Relaxed surfaces of Ni4B3 (Pnma)

Miller indices refer to the conventional cell with roughly a = 11.8 Å, b = 3.0 Å, c = 6.5 Å. A slab's termination, or an adsorbate's site, needn't be the most stable one. Unless it was free, the lattice is the bulk crystal's, which may come from another functional.

A (013) slab with N added as an adsorbate (60 B, 1 N and 80 Ni atoms), relaxed in r2SCAN with the first 72 atoms held:
141
Lattice="11.0634 0 0 0 11.8344 0 0 0 21.9545" pbc="T T F"
Ni 5.645 1.857 5.985
Ni 9.491 2.343 6.013
Ni 3.959 3.574 6.013
Ni 0.113 4.06 5.985
B 5.854 6.383 5.956
Ni 3.962 7.432 5.999
Ni 9.494 10.32 5.999
B 0.323 11.368 5.956
B 7.579 2.759 6.055
B 2.048 3.158 6.055
B 0.425 6.131 6.139
B 5.957 11.62 6.139
Ni 7.898 6.515 6.229
Ni 2.366 11.237 6.229
B 4.299 0.256 6.263
B 9.929 0.45 6.273
Ni 7.776 0.641 6.263
Ni 2.244 5.276 6.263
B 4.397 5.467 6.273
B 9.831 5.662 6.263
Ni 6.27 8.286 6.418
Ni 0.739 9.465 6.418
Ni 0.737 1.509 6.603
Ni 6.269 4.408 6.603
B 8.229 8.555 6.64
B 2.697 9.196 6.64
Ni 10.123 7.633 6.728
Ni 4.592 10.119 6.728
Ni 3.212 1.687 7.314
Ni 8.744 4.23 7.314
Ni 1.464 7.347 7.467
Ni 6.996 10.405 7.467
B 5.095 2.942 7.596
B 10.626 2.975 7.596
B 3.347 6.388 7.562
B 8.879 11.364 7.562
B 9.039 6.218 7.838
B 3.507 11.534 7.838
Ni 7.112 2.394 7.899
Ni 1.581 3.523 7.899
B 1.772 0.333 7.987
B 7.303 5.584 7.987
Ni 5.392 6.543 7.985
Ni 10.924 11.208 7.985
Ni 5.41 0.609 8.054
Ni 10.941 5.308 8.054
Ni 3.727 8.343 8.205
B 5.696 8.819 8.25
B 0.164 8.933 8.25
Ni 9.259 9.409 8.205
B 7.508 0.451 8.288
B 1.977 5.466 8.288
Ni 9.416 1.407 8.396
Ni 3.884 4.51 8.396
Ni 7.625 7.625 8.535
Ni 2.094 10.127 8.535
Ni 0.753 1.727 9.235
Ni 6.285 4.19 9.235
Ni 10.065 7.33 9.285
Ni 4.533 10.422 9.285
B 2.748 2.907 9.396
B 8.28 3.011 9.396
B 0.924 6.414 9.389
B 6.456 11.337 9.389
Ni 4.677 2.395 9.528
Ni 10.209 3.522 9.528
B 6.607 6.189 9.606
B 1.076 11.562 9.606
Ni 2.982 0.636 9.713
Ni 8.513 5.281 9.713
Ni 2.986 6.553 9.741
Ni 8.518 11.199 9.741
B 10.423 0.274 9.85
B 4.895 5.634 9.867
Ni 1.29 8.309 9.924
Ni 6.815 9.438 9.937
B 5.044 0.497 10.059
B 10.564 5.424 10.069
B 3.225 8.82 10.062
B 8.741 8.914 10.056
Ni 6.964 1.422 10.161
Ni 1.423 4.508 10.162
Ni 10.752 10.106 10.211
Ni 5.231 7.621 10.251
Ni 9.401 1.715 10.919
Ni 3.842 4.211 10.901
Ni 7.617 7.312 11.056
Ni 2.083 10.424 11.057
Ni 2.225 2.417 11.241
B 0.262 2.901 11.198
B 5.797 3.057 11.2
Ni 7.761 3.513 11.245
B 9.497 6.375 11.174
B 3.987 11.377 11.159
Ni 0.537 6.522 11.407
Ni 6.089 11.237 11.388
Ni 0.575 0.623 11.469
Ni 6.06 5.279 11.51
B 4.207 6.256 11.49
Ni 9.92 8.316 11.546
B 9.727 11.503 11.46
B 7.999 0.306 11.605
B 2.46 5.633 11.599
Ni 4.388 9.454 11.553
B 2.619 0.469 11.893
B 8.105 5.455 11.884
B 6.421 8.82 11.873
B 0.871 8.869 11.856
Ni 4.5 1.417 11.957
Ni 10.024 4.489 11.978
Ni 2.722 7.619 12.115
Ni 8.274 10.148 12.142
Ni 6.907 1.714 12.696
Ni 1.38 4.203 12.705
B 8.795 2.695 12.816
B 3.253 3.27 12.788
Ni 10.775 10.34 12.844
Ni 5.163 7.523 12.855
Ni 10.763 2.384 13.037
Ni 5.186 3.471 13.054
Ni 9.137 0.617 13.217
Ni 3.611 5.304 13.218
B 1.676 6.164 13.185
Ni 9.29 6.566 13.221
Ni 3.742 11.205 13.199
B 1.574 11.393 13.19
B 7.209 11.596 13.18
B 5.553 0.237 13.294
B 0.021 5.686 13.319
B 9.49 8.725 13.377
B 3.954 9.099 13.421
Ni 2.036 9.507 13.441
Ni 5.9 9.99 13.448
B 0.115 0.482 13.502
Ni 2.005 1.521 13.455
Ni 7.668 4.366 13.481
Ni 0.357 7.783 13.461
Ni 7.617 8.258 13.477
B 5.496 5.196 13.949
B 7.573 6.456 14.199
N 6.57 5.66 14.656

A (013) slab with N added as an adsorbate (60 B, 1 N and 80 Ni atoms), relaxed in r2SCAN with the first 72 atoms held:
141
Lattice="11.0634 0 0 0 11.8344 0 0 0 21.9545" pbc="T T F"
Ni 5.645 1.857 5.985
Ni 9.491 2.343 6.013
Ni 3.959 3.574 6.013
Ni 0.113 4.06 5.985
B 5.854 6.383 5.956
Ni 3.962 7.432 5.999
Ni 9.494 10.32 5.999
B 0.323 11.368 5.956
B 7.579 2.759 6.055
B 2.048 3.158 6.055
B 0.425 6.131 6.139
B 5.957 11.62 6.139
Ni 7.898 6.515 6.229
Ni 2.366 11.237 6.229
B 4.299 0.256 6.263
B 9.929 0.45 6.273
Ni 7.776 0.641 6.263
Ni 2.244 5.276 6.263
B 4.397 5.467 6.273
B 9.831 5.662 6.263
Ni 6.27 8.286 6.418
Ni 0.739 9.465 6.418
Ni 0.737 1.509 6.603
Ni 6.269 4.408 6.603
B 8.229 8.555 6.64
B 2.697 9.196 6.64
Ni 10.123 7.633 6.728
Ni 4.592 10.119 6.728
Ni 3.212 1.687 7.314
Ni 8.744 4.23 7.314
Ni 1.464 7.347 7.467
Ni 6.996 10.405 7.467
B 5.095 2.942 7.596
B 10.626 2.975 7.596
B 3.347 6.388 7.562
B 8.879 11.364 7.562
B 9.039 6.218 7.838
B 3.507 11.534 7.838
Ni 7.112 2.394 7.899
Ni 1.581 3.523 7.899
B 1.772 0.333 7.987
B 7.303 5.584 7.987
Ni 5.392 6.543 7.985
Ni 10.924 11.208 7.985
Ni 5.41 0.609 8.054
Ni 10.941 5.308 8.054
Ni 3.727 8.343 8.205
B 5.696 8.819 8.25
B 0.164 8.933 8.25
Ni 9.259 9.409 8.205
B 7.508 0.451 8.288
B 1.977 5.466 8.288
Ni 9.416 1.407 8.396
Ni 3.884 4.51 8.396
Ni 7.625 7.625 8.535
Ni 2.094 10.127 8.535
Ni 0.753 1.727 9.235
Ni 6.285 4.19 9.235
Ni 10.065 7.33 9.285
Ni 4.533 10.422 9.285
B 2.748 2.907 9.396
B 8.28 3.011 9.396
B 0.924 6.414 9.389
B 6.456 11.337 9.389
Ni 4.677 2.395 9.528
Ni 10.209 3.522 9.528
B 6.607 6.189 9.606
B 1.076 11.562 9.606
Ni 2.982 0.636 9.713
Ni 8.513 5.281 9.713
Ni 2.986 6.553 9.741
Ni 8.518 11.199 9.741
B 10.42 0.275 9.847
B 4.891 5.643 9.844
Ni 1.286 8.31 9.919
Ni 6.808 9.457 9.948
B 5.054 0.487 10.092
B 10.576 5.421 10.064
B 3.21 8.827 10.051
B 8.741 8.933 10.056
Ni 6.956 1.399 10.166
Ni 1.435 4.502 10.169
Ni 5.215 7.644 10.199
Ni 10.744 10.105 10.212
Ni 9.385 1.71 10.925
Ni 3.878 4.204 10.921
Ni 2.071 10.419 11.049
Ni 7.607 7.334 11.064
B 0.271 2.895 11.193
B 5.826 3.01 11.196
Ni 7.795 3.53 11.213
B 9.523 6.371 11.163
B 3.992 11.368 11.164
Ni 2.243 2.422 11.253
Ni 0.558 6.526 11.399
Ni 0.566 0.632 11.47
Ni 6.109 5.292 11.465
B 4.197 6.245 11.455
Ni 4.385 9.424 11.54
Ni 6.086 11.229 11.502
B 9.721 11.505 11.45
B 2.463 5.614 11.614
Ni 9.916 8.31 11.552
B 7.974 0.275 11.664
B 0.857 8.859 11.849
B 2.605 0.467 11.869
B 8.157 5.453 11.886
B 6.411 8.93 11.886
Ni 4.483 1.437 12.047
Ni 10.045 4.489 11.983
Ni 2.753 7.601 12.13
Ni 8.298 10.129 12.12
Ni 6.968 1.799 12.639
Ni 1.388 4.206 12.726
B 8.842 2.676 12.799
B 3.278 3.276 12.814
Ni 5.242 7.4 12.83
Ni 10.758 10.333 12.844
Ni 10.8 2.394 13.038
Ni 5.244 3.543 13.038
Ni 3.666 11.162 13.15
Ni 9.206 0.62 13.212
Ni 3.61 5.309 13.222
B 1.672 6.17 13.186
B 7.112 6.352 13.167
Ni 9.258 6.555 13.193
B 1.571 11.369 13.197
B 0.014 5.702 13.315
B 7.363 11.629 13.347
Ni 7.552 4.386 13.447
Ni 7.542 8.251 13.449
B 9.452 8.675 13.399
B 3.855 9 13.368
Ni 1.974 9.469 13.443
B 0.154 0.487 13.52
B 5.472 0.469 13.471
Ni 2.035 1.492 13.46
B 5.652 5.442 13.494
Ni 0.311 7.769 13.469
Ni 5.7 9.794 13.58
N 6.293 11.484 14.288

A (013) slab with O added as an adsorbate (60 B, 80 Ni and 1 O atoms), relaxed in r2SCAN with the first 72 atoms held:
141
Lattice="11.0634 0 0 0 11.8344 0 0 0 21.9545" pbc="T T F"
Ni 5.645 1.857 5.985
Ni 9.491 2.343 6.013
Ni 3.959 3.574 6.013
Ni 0.113 4.06 5.985
B 5.854 6.383 5.956
Ni 3.962 7.432 5.999
Ni 9.494 10.32 5.999
B 0.323 11.368 5.956
B 7.579 2.759 6.055
B 2.048 3.158 6.055
B 0.425 6.131 6.139
B 5.957 11.62 6.139
Ni 7.898 6.515 6.229
Ni 2.366 11.237 6.229
B 4.299 0.256 6.263
B 9.929 0.45 6.273
Ni 7.776 0.641 6.263
Ni 2.244 5.276 6.263
B 4.397 5.467 6.273
B 9.831 5.662 6.263
Ni 6.27 8.286 6.418
Ni 0.739 9.465 6.418
Ni 0.737 1.509 6.603
Ni 6.269 4.408 6.603
B 8.229 8.555 6.64
B 2.697 9.196 6.64
Ni 10.123 7.633 6.728
Ni 4.592 10.119 6.728
Ni 3.212 1.687 7.314
Ni 8.744 4.23 7.314
Ni 1.464 7.347 7.467
Ni 6.996 10.405 7.467
B 5.095 2.942 7.596
B 10.626 2.975 7.596
B 3.347 6.388 7.562
B 8.879 11.364 7.562
B 9.039 6.218 7.838
B 3.507 11.534 7.838
Ni 7.112 2.394 7.899
Ni 1.581 3.523 7.899
B 1.772 0.333 7.987
B 7.303 5.584 7.987
Ni 5.392 6.543 7.985
Ni 10.924 11.208 7.985
Ni 5.41 0.609 8.054
Ni 10.941 5.308 8.054
Ni 3.727 8.343 8.205
B 5.696 8.819 8.25
B 0.164 8.933 8.25
Ni 9.259 9.409 8.205
B 7.508 0.451 8.288
B 1.977 5.466 8.288
Ni 9.416 1.407 8.396
Ni 3.884 4.51 8.396
Ni 7.625 7.625 8.535
Ni 2.094 10.127 8.535
Ni 0.753 1.727 9.235
Ni 6.285 4.19 9.235
Ni 10.065 7.33 9.285
Ni 4.533 10.422 9.285
B 2.748 2.907 9.396
B 8.28 3.011 9.396
B 0.924 6.414 9.389
B 6.456 11.337 9.389
Ni 4.677 2.395 9.528
Ni 10.209 3.522 9.528
B 6.607 6.189 9.606
B 1.076 11.562 9.606
Ni 2.982 0.636 9.713
Ni 8.513 5.281 9.713
Ni 2.986 6.553 9.741
Ni 8.518 11.199 9.741
B 4.889 5.643 9.848
B 10.434 0.278 9.869
Ni 1.291 8.309 9.926
Ni 6.82 9.439 9.924
B 5.046 0.497 10.062
B 10.575 5.418 10.064
B 3.218 8.827 10.058
B 8.75 8.928 10.055
Ni 6.968 1.413 10.164
Ni 1.427 4.505 10.166
Ni 5.214 7.643 10.22
Ni 10.744 10.103 10.205
Ni 9.401 1.711 10.926
Ni 3.862 4.206 10.92
Ni 7.613 7.33 11.06
Ni 2.07 10.424 11.064
Ni 2.21 2.422 11.239
B 0.25 2.888 11.239
B 5.791 3.022 11.201
Ni 7.759 3.506 11.232
B 9.52 6.364 11.167
B 3.989 11.377 11.155
Ni 0.553 6.524 11.401
Ni 6.095 11.23 11.403
Ni 6.099 5.293 11.47
B 4.194 6.25 11.465
Ni 9.919 8.303 11.548
B 9.725 11.503 11.473
B 7.993 0.299 11.612
Ni 0.535 0.61 11.568
B 2.458 5.618 11.616
Ni 4.389 9.442 11.554
B 2.612 0.462 11.868
B 8.143 5.452 11.892
B 0.886 8.848 11.857
B 6.403 8.892 11.86
Ni 4.506 1.428 11.961
Ni 10.028 4.485 11.992
Ni 2.757 7.603 12.133
Ni 8.288 10.123 12.116
Ni 6.879 1.743 12.705
Ni 1.38 4.225 12.721
B 8.773 2.676 12.759
B 3.257 3.292 12.815
Ni 10.794 10.285 12.795
Ni 5.234 7.428 12.852
Ni 5.213 3.553 13.037
Ni 10.741 2.421 13.085
Ni 9.044 0.605 13.236
Ni 3.604 5.335 13.227
B 1.671 6.182 13.197
B 7.102 6.371 13.185
Ni 9.255 6.561 13.193
Ni 3.754 11.195 13.187
B 1.644 11.385 13.162
B 7.203 11.59 13.199
B 5.553 0.236 13.309
B 0.011 5.716 13.317
Ni 2.181 1.558 13.445
Ni 7.549 8.264 13.447
B 9.462 8.684 13.393
B 3.942 9.071 13.403
Ni 2.037 9.485 13.449
Ni 7.531 4.397 13.451
B 5.645 5.455 13.503
Ni 0.325 7.781 13.473
Ni 5.868 9.982 13.468
B 0.404 0.438 13.859
O 10.507 0.965 14.576

A (013) slab with O added as an adsorbate (60 B, 80 Ni and 1 O atoms), relaxed in r2SCAN with the first 72 atoms held:
141
Lattice="11.0634 0 0 0 11.8344 0 0 0 21.9545" pbc="T T F"
Ni 5.645 1.857 5.985
Ni 9.491 2.343 6.013
Ni 3.959 3.574 6.013
Ni 0.113 4.06 5.985
B 5.854 6.383 5.956
Ni 3.962 7.432 5.999
Ni 9.494 10.32 5.999
B 0.323 11.368 5.956
B 7.579 2.759 6.055
B 2.048 3.158 6.055
B 0.425 6.131 6.139
B 5.957 11.62 6.139
Ni 7.898 6.515 6.229
Ni 2.366 11.237 6.229
B 4.299 0.256 6.263
B 9.929 0.45 6.273
Ni 7.776 0.641 6.263
Ni 2.244 5.276 6.263
B 4.397 5.467 6.273
B 9.831 5.662 6.263
Ni 6.27 8.286 6.418
Ni 0.739 9.465 6.418
Ni 0.737 1.509 6.603
Ni 6.269 4.408 6.603
B 8.229 8.555 6.64
B 2.697 9.196 6.64
Ni 10.123 7.633 6.728
Ni 4.592 10.119 6.728
Ni 3.212 1.687 7.314
Ni 8.744 4.23 7.314
Ni 1.464 7.347 7.467
Ni 6.996 10.405 7.467
B 5.095 2.942 7.596
B 10.626 2.975 7.596
B 3.347 6.388 7.562
B 8.879 11.364 7.562
B 9.039 6.218 7.838
B 3.507 11.534 7.838
Ni 7.112 2.394 7.899
Ni 1.581 3.523 7.899
B 1.772 0.333 7.987
B 7.303 5.584 7.987
Ni 5.392 6.543 7.985
Ni 10.924 11.208 7.985
Ni 5.41 0.609 8.054
Ni 10.941 5.308 8.054
Ni 3.727 8.343 8.205
B 5.696 8.819 8.25
B 0.164 8.933 8.25
Ni 9.259 9.409 8.205
B 7.508 0.451 8.288
B 1.977 5.466 8.288
Ni 9.416 1.407 8.396
Ni 3.884 4.51 8.396
Ni 7.625 7.625 8.535
Ni 2.094 10.127 8.535
Ni 0.753 1.727 9.235
Ni 6.285 4.19 9.235
Ni 10.065 7.33 9.285
Ni 4.533 10.422 9.285
B 2.748 2.907 9.396
B 8.28 3.011 9.396
B 0.924 6.414 9.389
B 6.456 11.337 9.389
Ni 4.677 2.395 9.528
Ni 10.209 3.522 9.528
B 6.607 6.189 9.606
B 1.076 11.562 9.606
Ni 2.982 0.636 9.713
Ni 8.513 5.281 9.713
Ni 2.986 6.553 9.741
Ni 8.518 11.199 9.741
B 10.426 0.266 9.844
B 4.895 5.646 9.848
Ni 1.295 8.31 9.92
Ni 6.831 9.443 9.916
B 5.041 0.495 10.062
B 10.572 5.431 10.068
B 3.219 8.824 10.058
B 8.771 8.944 10.095
Ni 6.962 1.411 10.168
Ni 1.429 4.51 10.17
Ni 5.217 7.65 10.213
Ni 10.727 10.079 10.246
Ni 9.408 1.711 10.915
Ni 3.872 4.204 10.917
Ni 7.614 7.318 11.038
Ni 2.071 10.432 11.064
Ni 2.242 2.418 11.24
B 0.269 2.884 11.19
B 5.803 3.019 11.2
Ni 7.77 3.49 11.244
B 9.515 6.381 11.183
B 3.983 11.38 11.162
Ni 0.552 6.54 11.407
Ni 6.073 11.227 11.399
Ni 0.572 0.623 11.48
Ni 6.108 5.285 11.468
B 4.204 6.246 11.459
B 9.722 11.504 11.458
B 7.988 0.305 11.616
B 2.471 5.617 11.602
Ni 4.375 9.439 11.557
Ni 9.884 8.31 11.671
B 0.833 8.808 11.847
B 6.396 8.896 11.829
B 2.631 0.483 11.89
B 8.151 5.44 11.885
Ni 4.51 1.427 11.983
Ni 10.04 4.478 11.961
Ni 2.769 7.595 12.129
Ni 8.253 10.165 12.099
Ni 6.913 1.714 12.726
Ni 1.395 4.181 12.715
B 8.805 2.641 12.807
B 3.289 3.263 12.807
Ni 5.25 7.424 12.84
Ni 10.797 10.43 12.858
Ni 10.767 2.393 13.042
Ni 5.239 3.534 13.039
Ni 9.149 0.613 13.21
Ni 3.619 5.306 13.216
B 1.688 6.137 13.171
B 7.107 6.342 13.194
Ni 9.266 6.473 13.233
Ni 3.734 11.199 13.196
B 1.603 11.431 13.19
B 7.209 11.576 13.194
B 5.553 0.214 13.315
B 0.027 5.621 13.298
Ni 7.547 8.229 13.392
B 3.921 9.067 13.4
Ni 2.019 9.501 13.388
B 0.154 0.532 13.533
Ni 2.025 1.55 13.459
Ni 7.55 4.383 13.452
B 5.654 5.434 13.504
Ni 5.865 9.967 13.461
Ni 0.42 7.637 13.562
B 9.438 8.618 13.706
O 10.397 9.12 14.461

A (013) slab (60 B and 80 Ni atoms), relaxed in r2SCAN with the first 72 atoms held:
140
Lattice="11.0634 0 0 0 11.8344 0 0 0 21.9545" pbc="T T F"
Ni 5.645 1.857 5.985
Ni 9.491 2.343 6.013
Ni 3.959 3.574 6.013
Ni 0.113 4.06 5.985
B 5.854 6.383 5.956
Ni 3.962 7.432 5.999
Ni 9.494 10.32 5.999
B 0.323 11.368 5.956
B 7.579 2.759 6.055
B 2.048 3.158 6.055
B 0.425 6.131 6.139
B 5.957 11.62 6.139
Ni 7.898 6.515 6.229
Ni 2.366 11.237 6.229
B 4.299 0.256 6.263
B 9.929 0.45 6.273
Ni 7.776 0.641 6.263
Ni 2.244 5.276 6.263
B 4.397 5.467 6.273
B 9.831 5.662 6.263
Ni 6.27 8.286 6.418
Ni 0.739 9.465 6.418
Ni 0.737 1.509 6.603
Ni 6.269 4.408 6.603
B 8.229 8.555 6.64
B 2.697 9.196 6.64
Ni 10.123 7.633 6.728
Ni 4.592 10.119 6.728
Ni 3.212 1.687 7.314
Ni 8.744 4.23 7.314
Ni 1.464 7.347 7.467
Ni 6.996 10.405 7.467
B 5.095 2.942 7.596
B 10.626 2.975 7.596
B 3.347 6.388 7.562
B 8.879 11.364 7.562
B 9.039 6.218 7.838
B 3.507 11.534 7.838
Ni 7.112 2.394 7.899
Ni 1.581 3.523 7.899
B 1.772 0.333 7.987
B 7.303 5.584 7.987
Ni 5.392 6.543 7.985
Ni 10.924 11.208 7.985
Ni 5.41 0.609 8.054
Ni 10.941 5.308 8.054
Ni 3.727 8.343 8.205
B 5.696 8.819 8.25
B 0.164 8.933 8.25
Ni 9.259 9.409 8.205
B 7.508 0.451 8.288
B 1.977 5.466 8.288
Ni 9.416 1.407 8.396
Ni 3.884 4.51 8.396
Ni 7.625 7.625 8.535
Ni 2.094 10.127 8.535
Ni 0.753 1.727 9.235
Ni 6.285 4.19 9.235
Ni 10.065 7.33 9.285
Ni 4.533 10.422 9.285
B 2.748 2.907 9.396
B 8.28 3.011 9.396
B 0.924 6.414 9.389
B 6.456 11.337 9.389
Ni 4.677 2.395 9.528
Ni 10.209 3.522 9.528
B 6.607 6.189 9.606
B 1.076 11.562 9.606
Ni 2.982 0.636 9.713
Ni 8.513 5.281 9.713
Ni 2.986 6.553 9.741
Ni 8.518 11.199 9.741
B 10.424 0.272 9.849
B 4.892 5.645 9.849
Ni 1.29 8.312 9.926
Ni 6.822 9.439 9.926
B 5.044 0.497 10.066
B 10.576 5.42 10.066
B 3.22 8.824 10.059
B 8.752 8.928 10.059
Ni 6.965 1.413 10.17
Ni 1.434 4.505 10.17
Ni 5.214 7.644 10.221
Ni 10.746 10.107 10.221
Ni 9.405 1.707 10.918
Ni 3.874 4.209 10.919
Ni 7.615 7.325 11.059
Ni 2.083 10.426 11.059
B 0.271 2.9 11.205
B 5.803 3.016 11.205
B 9.522 6.368 11.167
B 3.99 11.383 11.166
Ni 2.241 2.425 11.25
Ni 7.772 3.492 11.25
Ni 0.558 6.527 11.4
Ni 6.089 11.225 11.4
Ni 0.575 0.627 11.47
Ni 6.107 5.291 11.47
B 4.196 6.25 11.468
B 9.728 11.502 11.468
B 7.992 0.3 11.616
B 2.46 5.617 11.617
Ni 9.919 8.311 11.557
Ni 4.387 9.44 11.557
B 2.621 0.47 11.893
B 8.152 5.447 11.893
B 0.874 8.858 11.86
B 6.406 8.893 11.86
Ni 4.504 1.429 11.987
Ni 10.035 4.487 11.988
Ni 2.756 7.605 12.138
Ni 8.287 10.146 12.138
Ni 6.908 1.715 12.726
Ni 1.376 4.202 12.726
B 8.803 2.638 12.814
B 3.271 3.28 12.815
Ni 5.232 7.427 12.852
Ni 10.764 10.324 12.852
Ni 10.761 2.37 13.038
Ni 5.229 3.547 13.038
Ni 9.134 0.599 13.225
Ni 3.602 5.319 13.226
B 1.67 6.173 13.191
B 7.103 6.368 13.182
Ni 9.256 6.557 13.193
Ni 3.725 11.194 13.194
B 1.572 11.382 13.185
B 7.202 11.579 13.191
B 5.543 0.215 13.315
B 0.012 5.702 13.315
Ni 7.543 8.26 13.443
B 9.454 8.676 13.402
B 3.922 9.075 13.402
Ni 2.011 9.49 13.444
B 0.115 0.466 13.499
Ni 2.008 1.514 13.456
Ni 7.539 4.403 13.456
B 5.646 5.451 13.5
Ni 0.323 7.774 13.471
Ni 5.855 9.978 13.471
